Relaxed point defects in GaSiSe (R-3m)

Each is one defect in a periodic cell, named by the atoms that it adds and removes. Nearby atoms may have rearranged, and its site needn't be the most stable one. Unless it was free, the lattice is the bulk crystal's, which may come from another functional.

Si in place of one Se atom (Ga16Se15Si17, charge -2), relaxed in r2SCAN+rVV10:
48
Lattice="1.9006 -9.8757 0 -9.5029 -3.2919 0 0 -4.3892 -11.107" pbc="T T T"
Si -7.621 -13.172 -10.727
Si -3.808 -13.16 -10.741
Si -5.72 -9.87 -10.718
Si -1.903 -9.875 -10.747
Si -3.805 -6.574 -10.719
Si -0.013 -6.599 -10.661
Si -5.716 -16.445 -10.647
Si -0.009 -13.162 -10.632
Ga -1.891 -9.874 -8.352
Ga -7.613 -13.181 -8.325
Ga -3.822 -13.203 -8.348
Ga -5.717 -9.892 -8.318
Ga -3.816 -6.61 -8.321
Ga 0.192 -13.307 -8.209
Ga -7.836 -6.719 -8.217
Ga -0.014 -6.382 -8.235
Se -5.702 -14.266 -7.236
Se -7.59 -11.011 -7.228
Se -3.788 -10.999 -7.242
Se -0.023 -10.965 -7.233
Se -5.693 -7.707 -7.231
Se -1.916 -7.718 -7.236
Se -3.843 -4.41 -7.239
Si -0.008 -4.44 -6.878
Se -0.005 -6.562 -3.975
Se -7.606 -13.147 -3.917
Se -3.817 -13.131 -3.922
Se -1.9 -9.851 -3.928
Se -5.712 -9.848 -3.91
Se -3.803 -6.553 -3.922
Se -7.598 -6.532 -3.928
Se -1.923 -3.248 -3.918
Ga -7.624 -10.955 -2.772
Ga -3.8 -10.942 -2.775
Ga -0.001 -10.94 -2.758
Ga -1.878 -7.656 -2.79
Ga -5.706 -7.644 -2.789
Ga -7.602 -4.357 -2.75
Ga -3.812 -4.358 -2.786
Ga 0.001 -4.37 -2.824
Si -7.618 -10.986 -0.378
Si -3.825 -10.977 -0.386
Si -5.72 -7.674 -0.401
Si -1.883 -7.69 -0.393
Si -7.634 -4.369 -0.361
Si -3.816 -4.382 -0.398
Si -0.006 -4.372 -0.424
Si -1.895 -1.077 -0.368

Si in place of one Se atom (Ga16Se15Si17, charge -1, atomic moments summing to 0.4 μB), relaxed in r2SCAN+rVV10:
48
Lattice="1.9006 -9.8757 0 -9.5029 -3.2919 0 0 -4.3892 -11.107" pbc="T T T"
Si -5.697 -16.446 -10.66
Si -7.613 -13.173 -10.718
Si -3.81 -13.158 -10.735
Si -0.025 -13.157 -10.672
Si -5.714 -9.869 -10.714
Si -1.911 -9.875 -10.731
Si -3.804 -6.575 -10.714
Si -0.011 -6.594 -10.65
Ga -7.609 -13.196 -8.321
Ga -3.82 -13.185 -8.344
Ga -5.715 -9.895 -8.316
Ga -1.917 -9.89 -8.34
Ga -3.803 -6.603 -8.317
Ga 0.032 -13.21 -8.247
Ga -7.655 -6.625 -8.235
Ga -0.011 -6.562 -8.216
Si -0.008 -4.41 -7.264
Se -5.688 -14.248 -7.202
Se -7.574 -11.035 -7.19
Se -3.801 -11 -7.214
Se -0.033 -10.949 -7.204
Se -5.663 -7.713 -7.196
Se -1.933 -7.742 -7.195
Se -3.86 -4.408 -7.207
Se -7.61 -13.144 -3.915
Se -3.826 -13.142 -3.909
Se -1.9 -9.855 -3.916
Se -5.709 -9.849 -3.913
Se 0.004 -6.556 -3.918
Se -7.617 -6.54 -3.922
Se -3.816 -6.546 -3.937
Se -1.907 -3.26 -3.923
Ga -7.599 -10.96 -2.761
Ga -3.799 -10.947 -2.776
Ga 0.007 -10.947 -2.76
Ga -1.909 -7.651 -2.798
Ga -5.709 -7.648 -2.792
Ga -3.811 -4.36 -2.788
Ga -0.002 -4.361 -2.781
Ga -7.619 -4.359 -2.746
Si -7.612 -10.985 -0.367
Si -3.813 -10.969 -0.389
Si -5.718 -7.671 -0.399
Si -1.905 -7.676 -0.41
Si -3.813 -4.379 -0.395
Si -0.008 -4.376 -0.388
Si -1.894 -1.086 -0.362
Si -7.63 -4.374 -0.349

Se in place of one Ga atom (Ga15Se17Si16, charge +1), relaxed in r2SCAN+rVV10:
48
Lattice="1.9006 -9.8757 0 -9.5029 -3.2919 0 0 -4.3892 -11.107" pbc="T T T"
Si -7.596 -13.17 -10.79
Si -1.912 -9.877 -10.771
Si -5.698 -16.436 -10.673
Si -3.795 -13.175 -10.681
Si -0.005 -13.153 -10.695
Si -5.71 -9.877 -10.684
Si -3.814 -6.576 -10.69
Si -0.002 -6.553 -10.744
Ga -7.632 -13.161 -8.365
Ga -3.799 -13.188 -8.294
Ga -0.007 -13.19 -8.303
Ga -5.706 -9.883 -8.292
Ga -1.876 -9.878 -8.35
Ga -7.602 -6.581 -8.285
Ga -3.819 -6.589 -8.292
Ga -0.008 -6.618 -8.328
Se -5.737 -14.246 -7.204
Se -7.61 -10.998 -7.194
Se -3.772 -10.973 -7.214
Se 0.011 -10.984 -7.206
Se -5.706 -7.693 -7.154
Se -1.901 -7.705 -7.199
Se -3.798 -4.4 -7.152
Se 0.002 -4.425 -7.191
Se -0.029 -6.877 -4.005
Se -7.581 -13.217 -3.923
Se -3.799 -13.129 -3.946
Se -5.718 -9.855 -3.917
Se -1.932 -9.9 -3.949
Se -3.754 -6.562 -3.936
Se -7.399 -6.413 -3.906
Se -2.05 -3.184 -3.91
Se 0.026 -4.35 -2.951
Ga -7.579 -11.032 -2.794
Ga -3.807 -10.965 -2.779
Ga -5.598 -7.683 -2.765
Ga -1.919 -7.742 -2.778
Ga -3.88 -4.404 -2.754
Ga -0.023 -10.877 -2.749
Ga -7.563 -4.29 -2.73
Si -7.602 -10.993 -0.401
Si -3.807 -10.965 -0.383
Si -5.674 -7.672 -0.379
Si -1.911 -7.696 -0.394
Si -7.588 -4.354 -0.357
Si -3.829 -4.374 -0.372
Si -0.008 -4.359 -0.427
Si -1.925 -1.075 -0.369

Se in place of one Ga atom (Ga15Se17Si16, charge -1), loosely relaxed in r2SCAN+rVV10:
48
Lattice="1.9006 -9.8757 0 -9.5029 -3.2919 0 0 -4.3892 -11.107" pbc="T T T"
Si -0.021 -6.627 -10.759
Si -5.696 -16.525 -10.686
Si -7.566 -13.186 -10.733
Si -3.837 -13.183 -10.712
Si -0.007 -13.186 -10.688
Si -5.699 -9.888 -10.728
Si -3.806 -6.599 -10.695
Si -1.968 -9.911 -10.59
Ga -0.036 -6.642 -8.353
Ga -7.61 -13.188 -8.343
Ga -3.849 -13.187 -8.313
Ga -0.024 -13.201 -8.298
Ga -5.708 -9.91 -8.33
Ga -7.617 -6.651 -8.293
Ga -3.813 -6.62 -8.303
Ga -1.974 -9.922 -8.22
Se -5.736 -14.312 -7.191
Se -7.622 -11.002 -7.202
Se -0.004 -10.991 -7.187
Se -5.697 -7.735 -7.168
Se -0.027 -4.46 -7.181
Se -3.838 -4.418 -7.183
Se -3.868 -11.03 -7.105
Se -1.91 -7.705 -7.142
Se -7.368 -6.442 -4.153
Se -2.19 -2.977 -4.141
Se -7.593 -13.18 -3.886
Se -3.853 -13.093 -3.868
Se -5.691 -9.838 -3.875
Se -1.974 -9.771 -3.87
Se 0.1 -6.787 -3.858
Se -3.707 -6.5 -3.904
Ga -5.72 -7.556 -2.877
Ga -3.798 -10.945 -2.758
Ga -0.065 -10.893 -2.807
Ga -7.578 -4.491 -2.845
Ga -3.761 -4.281 -2.83
Ga -7.487 -11.04 -2.724
Ga -1.9 -7.608 -2.722
Se -0.516 -4.669 -2.598
Si -5.7 -7.67 -0.464
Si -3.817 -10.995 -0.364
Si -7.613 -4.438 -0.434
Si -3.796 -4.391 -0.41
Si -1.921 -1.103 -0.406
Si -7.583 -11.011 -0.343
Si -1.919 -7.686 -0.336
Si -0.061 -4.492 -0.283

Se in place of one Ga atom (Ga15Se17Si16, charge -3), relaxed in r2SCAN+rVV10:
48
Lattice="1.9006 -9.8757 0 -9.5029 -3.2919 0 0 -4.3892 -11.107" pbc="T T T"
Si -3.803 -13.151 -10.777
Si -5.656 -9.882 -10.779
Si -5.71 -16.505 -10.741
Si -7.552 -13.187 -10.718
Si 0.022 -13.2 -10.71
Si -3.765 -6.609 -10.742
Si -1.927 -9.89 -10.623
Si -0.003 -6.545 -10.506
Ga -3.827 -13.157 -8.378
Ga -5.662 -9.917 -8.383
Ga -3.778 -6.63 -8.365
Ga -7.554 -13.176 -8.347
Ga 0.022 -13.182 -8.314
Ga -1.956 -9.881 -8.258
Ga -7.629 -6.619 -8.332
Ga -0.009 -6.515 -8.152
Se -3.832 -4.42 -7.262
Se -5.675 -14.289 -7.193
Se -7.546 -10.988 -7.184
Se 0.013 -10.953 -7.22
Se -5.685 -7.728 -7.244
Se -3.828 -11.018 -7.121
Se -1.93 -7.691 -7.102
Se 0.003 -4.322 -7.038
Se -2.397 -3.039 -4.448
Se -7.21 -6.427 -4.31
Se 0.06 -6.769 -4.059
Se -7.592 -13.269 -3.887
Se -5.696 -9.897 -3.861
Se -3.685 -6.577 -3.866
Se -3.936 -13.155 -3.766
Se -1.915 -9.835 -3.769
Ga -5.725 -7.606 -2.911
Ga -3.728 -4.297 -2.931
Ga 0.066 -11.229 -2.836
Ga -7.665 -11.017 -2.848
Ga -3.784 -10.977 -2.754
Ga -1.749 -7.609 -2.789
Ga -7.7 -4.656 -2.796
Se -0.31 -3.832 -2.228
Si -5.707 -7.673 -0.495
Si -3.742 -4.391 -0.495
Si -7.601 -10.99 -0.431
Si -3.795 -10.99 -0.364
Si -1.859 -7.663 -0.38
Si -7.631 -4.462 -0.386
Si -1.856 -1.133 -0.416
Si -0.013 -4.347 -0.111

Se in place of one Ga atom (Ga15Se17Si16, charge -2, atomic moments summing to 0.6 μB), relaxed in r2SCAN+rVV10:
48
Lattice="1.9006 -9.8757 0 -9.5029 -3.2919 0 0 -4.3892 -11.107" pbc="T T T"
Si -5.721 -16.5 -10.726
Si -7.551 -13.2 -10.688
Si -3.815 -13.166 -10.737
Si -0.004 -13.206 -10.723
Si -5.684 -9.888 -10.73
Si -3.793 -6.607 -10.72
Si -0.016 -6.589 -10.657
Si -1.969 -9.913 -10.54
Ga -7.577 -13.213 -8.317
Ga -3.836 -13.176 -8.33
Ga -0.019 -13.201 -8.323
Ga -5.691 -9.92 -8.332
Ga -7.639 -6.631 -8.324
Ga -3.808 -6.629 -8.334
Ga -0.036 -6.597 -8.272
Ga -2.011 -9.93 -8.185
Se -5.693 -14.316 -7.168
Se -7.601 -11.012 -7.198
Se -0.01 -10.992 -7.195
Se -5.71 -7.722 -7.205
Se -3.833 -4.43 -7.211
Se -3.888 -11.049 -7.057
Se -1.933 -7.701 -7.119
Se -0.026 -4.406 -7.136
Se -2.245 -3.02 -4.309
Se 0.063 -6.819 -4.109
Se -7.387 -6.465 -4.139
Se -7.585 -13.207 -3.881
Se -5.704 -9.847 -3.871
Se -3.728 -6.523 -3.887
Se -3.863 -13.126 -3.819
Se -1.973 -9.771 -3.819
Ga -0.05 -11.013 -2.884
Ga -5.738 -7.572 -2.868
Ga -3.677 -4.288 -2.855
Ga -7.622 -10.989 -2.823
Ga -3.808 -10.953 -2.76
Ga -1.809 -7.531 -2.77
Ga -7.602 -4.516 -2.822
Se -0.489 -4.559 -2.316
Si -5.706 -7.675 -0.456
Si -1.9 -1.134 -0.451
Si -7.615 -10.991 -0.412
Si -3.812 -10.99 -0.368
Si -1.892 -7.66 -0.368
Si -7.616 -4.44 -0.406
Si -3.773 -4.403 -0.426
Si -0.047 -4.454 -0.118

Se in place of one Si atom (Ga16Se17Si15, charge -2), loosely relaxed in r2SCAN+rVV10:
48
Lattice="1.9006 -9.8757 0 -9.5029 -3.2919 0 0 -4.3892 -11.107" pbc="T T T"
Se -0.207 -8.812 -10.892
Si -5.769 -16.457 -10.786
Si -3.895 -13.142 -10.776
Si -5.778 -9.872 -10.754
Si -3.856 -6.56 -10.775
Si -7.551 -13.213 -10.684
Si -0.054 -13.138 -10.731
Si 0.016 -6.382 -10.678
Si -2.241 -10.105 -10.553
Ga -3.863 -13.179 -8.364
Ga -5.741 -9.95 -8.356
Ga -7.665 -6.628 -8.379
Ga -3.844 -6.603 -8.391
Ga -7.6 -13.224 -8.3
Ga -0.028 -13.184 -8.335
Ga -0.011 -6.546 -8.32
Ga -2.03 -9.991 -8.217
Se -5.729 -7.734 -7.266
Se -1.941 -7.708 -7.259
Se -5.7 -14.335 -7.181
Se -7.648 -11.008 -7.192
Se -0.035 -11.009 -7.161
Se -3.84 -4.418 -7.23
Se -3.935 -11.065 -7.063
Se -0.037 -4.369 -7.132
Se -7.302 -6.351 -4.278
Se 0.027 -6.665 -4.063
Se -7.533 -13.154 -3.94
Se -3.667 -13.078 -3.902
Se -1.85 -9.866 -3.892
Se -5.683 -9.814 -3.941
Se -3.681 -6.535 -3.944
Se -1.659 -3.336 -3.691
Ga -7.611 -10.933 -2.861
Ga -5.695 -7.552 -2.905
Ga -7.483 -4.388 -2.899
Ga 0.09 -10.983 -2.771
Ga -3.773 -10.904 -2.78
Ga -1.796 -7.634 -2.83
Ga -3.653 -4.358 -2.766
Ga 0.658 -4.508 -2.561
Si -7.668 -10.942 -0.459
Si -5.802 -7.647 -0.5
Si -7.633 -4.378 -0.49
Si -3.895 -10.937 -0.391
Si -1.956 -7.709 -0.44
Si -3.88 -4.391 -0.378
Si -1.934 -1.055 -0.379

Se in place of one Si atom (Ga16Se17Si15, charge -4), loosely relaxed in r2SCAN+rVV10:
48
Lattice="1.9006 -9.8757 0 -9.5029 -3.2919 0 0 -4.3892 -11.107" pbc="T T T"
Si -5.791 -16.447 -10.717
Si 0.039 -13.263 -10.706
Si -3.875 -13.118 -10.731
Si -8.188 -12.872 -10.736
Si -5.665 -9.898 -10.709
Si 0.078 -7.032 -10.697
Si -3.745 -6.636 -10.703
Si -1.568 -9.81 -10.559
Ga -7.513 -13.189 -8.45
Ga -3.837 -13.156 -8.312
Ga 0.022 -13.15 -8.293
Ga -5.696 -9.95 -8.311
Ga -7.615 -6.568 -8.296
Ga -3.748 -6.634 -8.323
Ga 0.047 -6.564 -8.35
Ga -1.936 -9.918 -8.229
Se -5.685 -7.711 -7.22
Se -3.812 -4.413 -7.22
Se -5.657 -14.293 -7.104
Se -7.56 -11.002 -7.135
Se 0.037 -10.984 -7.148
Se -1.898 -7.679 -7.112
Se -3.855 -11.034 -7.041
Se 0.022 -4.351 -7.041
Se 0.067 -6.871 -4.261
Se -2.178 -3.06 -4.283
Se -7.323 -6.41 -4.122
Ga 0.002 -4.343 -3.919
Se -7.556 -13.156 -3.818
Se -5.679 -9.842 -3.808
Se -3.757 -6.556 -3.803
Se -3.782 -13.14 -3.729
Se -1.892 -9.763 -3.701
Ga 0.024 -11.007 -2.729
Ga -7.632 -10.912 -2.696
Ga -3.759 -10.934 -2.661
Ga -5.71 -7.633 -2.656
Ga -7.587 -4.407 -2.653
Ga -3.586 -4.354 -2.667
Ga -1.735 -7.374 -2.619
Se -0.507 -4.583 -1.633
Si -3.805 -10.985 -0.276
Si -7.686 -10.783 -0.272
Si -5.946 -7.746 -0.258
Si -1.743 -1.246 -0.311
Si -1.869 -7.626 -0.221
Si -7.682 -4.461 -0.241
Si -3.646 -4.496 -0.249

Se in place of one Si atom (Ga16Se17Si15, charge -1, atomic moments summing to 0.3 μB), relaxed in r2SCAN+rVV10:
48
Lattice="1.9006 -9.8757 0 -9.5029 -3.2919 0 0 -4.3892 -11.107" pbc="T T T"
Si -5.778 -16.448 -10.776
Si -3.892 -13.135 -10.768
Si -7.588 -13.195 -10.703
Si -0.049 -13.142 -10.715
Si -5.76 -9.871 -10.73
Si -3.849 -6.564 -10.743
Si -0.008 -6.398 -10.606
Si -2.139 -10.02 -10.53
Ga -3.863 -13.161 -8.359
Ga -7.673 -6.611 -8.369
Ga -3.846 -6.595 -8.358
Ga -7.637 -13.199 -8.308
Ga -0.037 -13.181 -8.317
Ga -5.738 -9.924 -8.335
Ga -2.003 -9.961 -8.176
Ga -0.027 -6.558 -8.242
Se -5.727 -14.3 -7.21
Se -7.633 -11.002 -7.174
Se -5.744 -7.713 -7.249
Se -1.957 -7.697 -7.197
Se -3.855 -4.401 -7.219
Se -3.914 -11.04 -7.076
Se -0.027 -11.007 -7.139
Se -0.039 -4.364 -7.126
Se -7.299 -6.356 -4.289
Se 0.015 -6.735 -4.138
Se -7.532 -13.182 -3.937
Se -3.68 -13.107 -3.873
Se -1.849 -9.878 -3.865
Se -5.681 -9.83 -3.933
Se -3.691 -6.546 -3.938
Se -1.663 -3.356 -3.73
Ga -7.621 -10.95 -2.885
Ga -5.698 -7.57 -2.907
Ga -7.504 -4.41 -2.878
Ga 0.096 -11.012 -2.782
Ga -3.775 -10.926 -2.775
Ga -1.8 -7.636 -2.829
Ga -3.646 -4.374 -2.774
Ga 0.666 -4.584 -2.737
Si -7.682 -10.944 -0.479
Si -5.799 -7.638 -0.5
Si -7.637 -4.389 -0.462
Si -3.875 -10.943 -0.388
Si -1.946 -7.679 -0.424
Si -3.853 -4.385 -0.379
Si -1.936 -1.067 -0.386
Se -0.189 -4.374 -0.011

Se in place of one Si atom (Ga16Se17Si15, charge -3, atomic moments summing to 0.5 μB), loosely relaxed in r2SCAN+rVV10:
48
Lattice="1.9006 -9.8757 0 -9.5029 -3.2919 0 0 -4.3892 -11.107" pbc="T T T"
Si -5.819 -16.411 -10.739
Si 0.029 -13.251 -10.717
Si -3.889 -13.127 -10.725
Si -8.098 -12.797 -10.721
Si -5.656 -9.86 -10.71
Si 0.152 -7.018 -10.674
Si -3.738 -6.615 -10.7
Si -1.665 -9.847 -10.494
Ga -7.591 -13.171 -8.396
Ga -3.874 -13.162 -8.305
Ga -0.014 -13.156 -8.311
Ga -5.718 -9.956 -8.307
Ga -7.648 -6.6 -8.33
Ga -3.772 -6.626 -8.317
Ga 0 -6.648 -8.311
Ga -2.022 -9.971 -8.179
Se -5.712 -7.712 -7.239
Se -3.839 -4.408 -7.216
Se -5.708 -14.323 -7.146
Se -7.588 -11.003 -7.112
Se -0.001 -11 -7.138
Se -1.936 -7.709 -7.098
Se -0.017 -4.397 -7.134
Se -3.929 -11.065 -6.993
Se 0.061 -6.781 -4.254
Se -7.333 -6.41 -4.157
Se -2.048 -3.111 -4.245
Se -7.534 -13.124 -3.834
Se -5.654 -9.833 -3.832
Se -3.736 -6.548 -3.837
Ga 0.069 -4.34 -3.76
Se -3.721 -13.138 -3.746
Se -1.843 -9.788 -3.727
Ga 0.08 -11.005 -2.727
Ga -7.621 -10.878 -2.725
Ga -3.74 -10.927 -2.675
Ga -5.686 -7.621 -2.705
Ga -7.551 -4.386 -2.696
Ga -3.563 -4.367 -2.67
Ga -1.755 -7.449 -2.648
Se -0.391 -4.601 -1.491
Si -3.808 -10.983 -0.293
Si -7.725 -10.739 -0.305
Si -5.898 -7.686 -0.311
Si -7.659 -4.438 -0.286
Si -1.713 -1.26 -0.308
Si -1.895 -7.639 -0.238
Si -3.645 -4.471 -0.246

Se in place of one Si atom (Ga16Se17Si15, charge -5, atomic moments summing to 0.6 μB), loosely relaxed in r2SCAN+rVV10:
48
Lattice="1.9006 -9.8757 0 -9.5029 -3.2919 0 0 -4.3892 -11.107" pbc="T T T"
Si -8.254 -12.812 -10.799
Si -5.782 -16.423 -10.703
Si 0.03 -13.242 -10.731
Si -3.867 -13.095 -10.694
Si -5.639 -9.893 -10.686
Si 0.078 -7.03 -10.712
Si -3.747 -6.623 -10.688
Si -1.517 -9.749 -10.621
Ga -7.519 -13.192 -8.517
Ga 0.028 -6.597 -8.365
Ga -3.846 -13.16 -8.277
Ga 0.006 -13.142 -8.333
Ga -5.692 -9.951 -8.292
Ga -1.96 -9.925 -8.289
Ga -7.604 -6.556 -8.302
Ga -3.755 -6.634 -8.308
Se 0.03 -10.981 -7.189
Se -5.69 -7.709 -7.198
Se -3.804 -4.414 -7.207
Se -5.671 -14.297 -7.087
Se -7.572 -11.004 -7.147
Se -1.902 -7.687 -7.11
Se 0.005 -4.357 -7.129
Se -3.862 -11.034 -7.011
Se -2.292 -2.988 -4.253
Se 0.083 -7.091 -4.219
Ga 0.007 -4.42 -4.134
Se -7.241 -6.382 -4.025
Se -7.528 -13.228 -3.762
Se -5.677 -9.836 -3.769
Se -3.702 -6.53 -3.788
Se -3.816 -13.127 -3.689
Se -1.93 -9.749 -3.667
Ga -7.622 -10.968 -2.672
Ga -0.009 -11.014 -2.719
Ga -3.605 -4.314 -2.669
Ga -3.763 -10.939 -2.636
Ga -5.652 -7.606 -2.625
Ga -1.718 -7.406 -2.609
Ga -7.564 -4.442 -2.594
Se -0.483 -4.608 -1.756
Si -3.8 -10.96 -0.256
Si -7.682 -10.757 -0.262
Si -3.635 -4.474 -0.258
Si -1.751 -1.235 -0.311
Si -5.938 -7.74 -0.239
Si -1.874 -7.591 -0.225
Si -7.665 -4.45 -0.198

One interstitial Ga atom (Ga33Se32Si32, charge +2, atomic moments summing to 0.7 μB), relaxed in r2SCAN+rVV10:
97
Lattice="7.6023 -4.3892 -11.107 0 8.7784 -11.107 7.6023 4.3892 11.107" pbc="T T T"
Ga 5.706 5.483 -19.416
Se 7.616 4.383 -18.297
Se 7.587 2.204 -15.031
Se 5.693 5.489 -15.035
Se 9.471 5.477 -14.928
Ga 9.489 1.106 -13.907
Ga 7.523 4.356 -13.852
Ga 11.391 4.351 -13.827
Si 7.59 -2.19 -11.515
Si 5.686 1.106 -11.516
Si 9.493 1.105 -11.514
Si 3.802 4.375 -11.517
Si 7.588 4.384 -11.466
Si 1.9 7.669 -11.512
Si 5.704 7.671 -11.515
Si 9.496 7.684 -11.451
Si 11.402 4.382 -11.446
Si 13.309 7.684 -11.447
Si 7.589 0.007 -10.752
Si 5.69 3.285 -10.694
Si 9.493 3.284 -10.699
Si 3.805 6.569 -10.746
Si 7.592 6.581 -10.697
Si 11.403 6.583 -10.694
Ga 7.534 0.035 -8.363
Ga 3.808 6.493 -8.359
Ga 1.871 9.842 -8.386
Ga 5.748 9.846 -8.383
Ga 3.807 0.007 -8.301
Ga 1.923 3.273 -8.301
Ga 5.693 3.274 -8.298
Ga 9.505 3.28 -8.306
Ga 0.009 6.567 -8.306
Ga 7.607 6.568 -8.304
Ga 11.411 6.572 -8.299
Ga 9.513 9.873 -8.307
Se 9.483 -1.089 -7.305
Se 3.806 8.742 -7.287
Se 5.706 -1.1 -7.182
Se 7.602 2.185 -7.18
Se 11.413 2.178 -7.186
Se 1.912 5.471 -7.184
Se 5.705 5.474 -7.179
Se 9.508 5.474 -7.178
Se 13.314 5.474 -7.178
Se 7.602 8.775 -7.187
Se 11.411 8.772 -7.182
Se 3.806 2.184 -7.146
Se 11.398 6.594 -3.961
Se 3.794 0.006 -3.925
Se 7.603 0.003 -3.92
Se 1.89 3.304 -3.929
Se 5.696 3.304 -3.929
Se 9.5 3.304 -3.928
Se 13.292 3.307 -3.923
Se 3.792 6.6 -3.921
Se 7.603 6.593 -3.927
Se 9.499 9.878 -3.925
Se 11.398 0.036 -3.82
Se 5.721 9.867 -3.802
Ga 5.691 -1.095 -2.8
Ga 3.794 2.206 -2.808
Ga 7.598 2.21 -2.803
Ga 15.195 2.211 -2.801
Ga 5.7 5.498 -2.801
Ga 9.512 5.504 -2.808
Ga 13.282 5.505 -2.806
Ga 11.398 8.771 -2.806
Ga 9.456 -1.068 -2.725
Ga 13.334 -1.064 -2.721
Ga 11.397 2.285 -2.748
Ga 7.671 8.743 -2.743
Si 3.801 2.195 -0.413
Si 7.613 2.197 -0.41
Si 11.4 2.209 -0.361
Si 5.711 5.494 -0.408
Si 9.515 5.494 -0.412
Si 7.615 8.771 -0.355
Si 1.895 1.094 0.34
Si 5.709 1.094 0.344
Si 3.803 4.396 0.34
Si 9.5 1.107 0.408
Si 13.305 1.109 0.405
Si 7.617 4.394 0.359
Si 11.403 4.403 0.41
Si 5.711 7.673 0.407
Si 9.518 7.672 0.41
Si 7.614 10.968 0.408
Ga 3.813 4.427 2.72
Ga 7.682 4.422 2.746
Ga 5.715 7.672 2.8
Se 5.734 3.302 3.82
Se 9.512 3.289 3.928
Se 7.617 6.574 3.924
Ga 3.802 2.194 5.553
Se 7.588 4.395 7.19
Ga 9.499 3.295 8.309

Si in place of one Ga atom (Ga31Se32Si33, charge +1), relaxed in r2SCAN+rVV10:
96
Lattice="7.6023 -4.3892 -11.107 0 8.7784 -11.107 7.6023 4.3892 11.107" pbc="T T T"
Ga 5.707 5.481 -19.433
Se 7.605 4.385 -18.302
Se 7.599 2.302 -14.931
Se 5.781 5.444 -14.931
Se 9.411 5.44 -14.93
Si 7.594 4.397 -13.881
Si 7.6 -2.194 -11.503
Si 5.696 1.09 -11.483
Si 9.508 1.088 -11.482
Si 3.786 4.394 -11.482
Si 7.601 4.39 -11.521
Si 11.415 4.391 -11.482
Si 1.894 7.685 -11.502
Si 5.692 7.693 -11.481
Si 9.507 7.691 -11.484
Si 13.303 7.684 -11.503
Si 7.602 -0.006 -10.708
Si 5.695 3.291 -10.73
Si 9.507 3.29 -10.73
Si 3.792 6.59 -10.706
Si 7.601 6.589 -10.73
Si 11.409 6.587 -10.707
Ga 3.803 -0.011 -8.316
Ga 7.606 -0.014 -8.317
Ga 1.898 3.287 -8.317
Ga 5.716 3.295 -8.331
Ga 9.495 3.294 -8.331
Ga 0.004 6.579 -8.324
Ga 3.796 6.584 -8.316
Ga 7.605 6.565 -8.331
Ga 11.414 6.583 -8.316
Ga 1.904 9.87 -8.324
Ga 5.702 9.877 -8.317
Ga 9.51 9.875 -8.318
Se 5.703 -1.107 -7.186
Se 9.507 -1.107 -7.185
Se 3.814 2.197 -7.208
Se 7.605 2.19 -7.199
Se 11.396 2.197 -7.209
Se 1.898 5.483 -7.185
Se 5.702 5.484 -7.196
Se 9.506 5.483 -7.197
Se 13.312 5.483 -7.186
Se 3.801 8.779 -7.185
Se 7.604 8.762 -7.209
Se 11.41 8.778 -7.186
Se 3.806 -0.004 -3.922
Se 7.596 0.019 -3.928
Se 11.386 -0.006 -3.923
Se 1.889 3.315 -3.923
Se 5.699 3.302 -3.929
Se 9.496 3.299 -3.927
Se 13.303 3.316 -3.924
Se 3.808 6.581 -3.93
Se 7.597 6.585 -3.927
Se 11.387 6.585 -3.927
Se 5.678 9.88 -3.921
Se 9.511 9.88 -3.924
Ga 13.297 -1.089 -2.784
Ga 5.712 -1.032 -2.754
Ga 9.477 -1.037 -2.756
Ga 3.803 2.209 -2.79
Ga 7.596 2.22 -2.783
Ga 11.391 2.206 -2.791
Ga 15.196 2.204 -2.784
Ga 1.954 5.481 -2.754
Ga 5.709 5.485 -2.78
Ga 9.483 5.484 -2.781
Ga 13.241 5.484 -2.756
Ga 3.836 8.739 -2.755
Ga 11.353 8.745 -2.755
Ga 7.595 8.775 -2.79
Si 3.795 2.195 -0.4
Si 7.6 2.199 -0.393
Si 11.404 2.195 -0.4
Si 5.704 5.485 -0.39
Si 9.5 5.487 -0.391
Si 7.6 8.784 -0.4
Si 1.899 1.099 0.394
Si 5.699 1.11 0.401
Si 9.504 1.108 0.4
Si 13.303 1.099 0.392
Si 3.811 4.382 0.403
Si 7.604 4.389 0.403
Si 11.396 4.383 0.401
Si 5.713 7.676 0.402
Si 9.491 7.678 0.401
Si 7.6 10.974 0.394
Ga 3.809 4.377 2.792
Ga 7.606 4.384 2.793
Ga 5.713 7.676 2.791
Se 5.707 3.287 3.928
Se 9.505 3.287 3.926
Se 7.606 6.579 3.928
Se 7.597 4.397 7.187
Ga 9.497 3.299 8.324
